Relaxed crystal structures

Ba2ZnB6O12 (P-1), relaxed in r2SCAN:
{"group": "P-1", "cell": {"a": 7.164, "b": 7.204, "c": 11.791, "alpha": 96.42, "beta": 94.41, "gamma": 119.74}, "sites": [["Ba", "2i", 0.1542, 0.3182, 0.4467], ["Ba", "2i", 0.2369, 0.4194, 0.7916], ["Zn", "2i", 0.3923, 0.8625, 0.0859], ["B", "2i", 0.1221, 0.0484, 0.132], ["B", "2i", 0.1341, 0.8234, 0.8805], ["B", "2i", 0.2492, 0.4289, 0.1238], ["B", "2i", 0.25, 0.9204, 0.3753], ["B", "2i", 0.3617, 0.8276, 0.6298], ["B", "2i", 0.4961, 0.2168, 0.6309], ["O", "2i", 0.0384, 0.3878, 0.1285], ["O", "2i", 0.0536, 0.8905, 0.3812], ["O", "2i", 0.0891, 0.9862, 0.8673], ["O", "2i", 0.147, 0.8772, 0.1262], ["O", "2i", 0.1949, 0.6302, 0.6276], ["O", "2i", 0.2889, 0.2596, 0.1341], ["O", "2i", 0.2941, 0.7512, 0.3714], ["O", "2i", 0.3306, 0.0064, 0.6373], ["O", "2i", 0.3378, 0.8602, 0.9051], ["O", "2i", 0.4118, 0.6169, 0.1068], ["O", "2i", 0.4265, 0.1296, 0.3756], ["O", "2i", 0.4617, 0.3802, 0.6268]]}

Ba2BeB6O12 (I-42m), relaxed in r2SCAN:
{"group": "I-42m", "cell": {"a": 6.647, "c": 13.098}, "sites": [["Ba", "4c", 0, 0.5, 0], ["Be", "2a", 0, 0, 0], ["B", "4d", 0, 0.5, 0.25], ["B", "8i", 0.2309, 0.2309, 0.1543], ["O", "8i", 0.1445, 0.1445, 0.0699], ["O", "16j", 0.0845, 0.3381, 0.6865]]}

Ba2MgB6O12 (P-3m1), relaxed in r2SCAN:
{"group": "P-3m1", "cell": {"a": 7.412, "c": 5.379}, "sites": [["Mg", "1a", 0, 0, 0], ["Ba", "2d", "2/3", "1/3", 0.438], ["B", "6g", 0.3637, 0, 0], ["O", "6i", 0.3226, 0.1613, 0.1003], ["O", "6i", 0.531, 0.062, -0.1876]]}

Ba2MgB6O12 (R-3m), relaxed in r2SCAN:
{"group": "R-3m", "cell": {"a": 7.416, "c": 13.565}, "sites": [["Mg", "3b", 0, 0, 0.5], ["Ba", "6c", 0, 0, 0.165], ["B", "18f", 0.3621, 0, 0], ["O", "18h", 0.3358, 0.1679, 0.0397], ["O", "18h", 0.5341, 0.0682, -0.0745]]}

Ba2CaB6O12 (R-3m), relaxed in r2SCAN:
{"group": "R-3m", "cell": {"a": 7.503, "c": 14.288}, "sites": [["Ca", "3b", 0, 0, 0.5], ["Ba", "6c", 0, 0, 0.1677], ["B", "18f", 0.3623, 0, 0], ["O", "18h", 0.338, 0.169, 0.0357], ["O", "18h", 0.527, 0.054, -0.0721]]}

Ba2BeB6O12 (R3m), relaxed in r2SCAN:
{"group": "R3m", "cell": {"a": 7.314, "c": 14.276}, "sites": [["Be", "3a", 0, 0, 0.555], ["Ba", "3a", 0, 0, 0.151], ["Ba", "3a", 0, 0, 0.8176], ["B", "18c", 0.3592, -0.0012, -0.0136], ["O", "9b", 0.319, 0.1595, 0.0237], ["O", "9b", -0.3464, -0.1732, -0.0582], ["O", "9b", 0.5452, 0.0904, -0.0861], ["O", "9b", -0.5297, -0.0594, 0.0537]]}
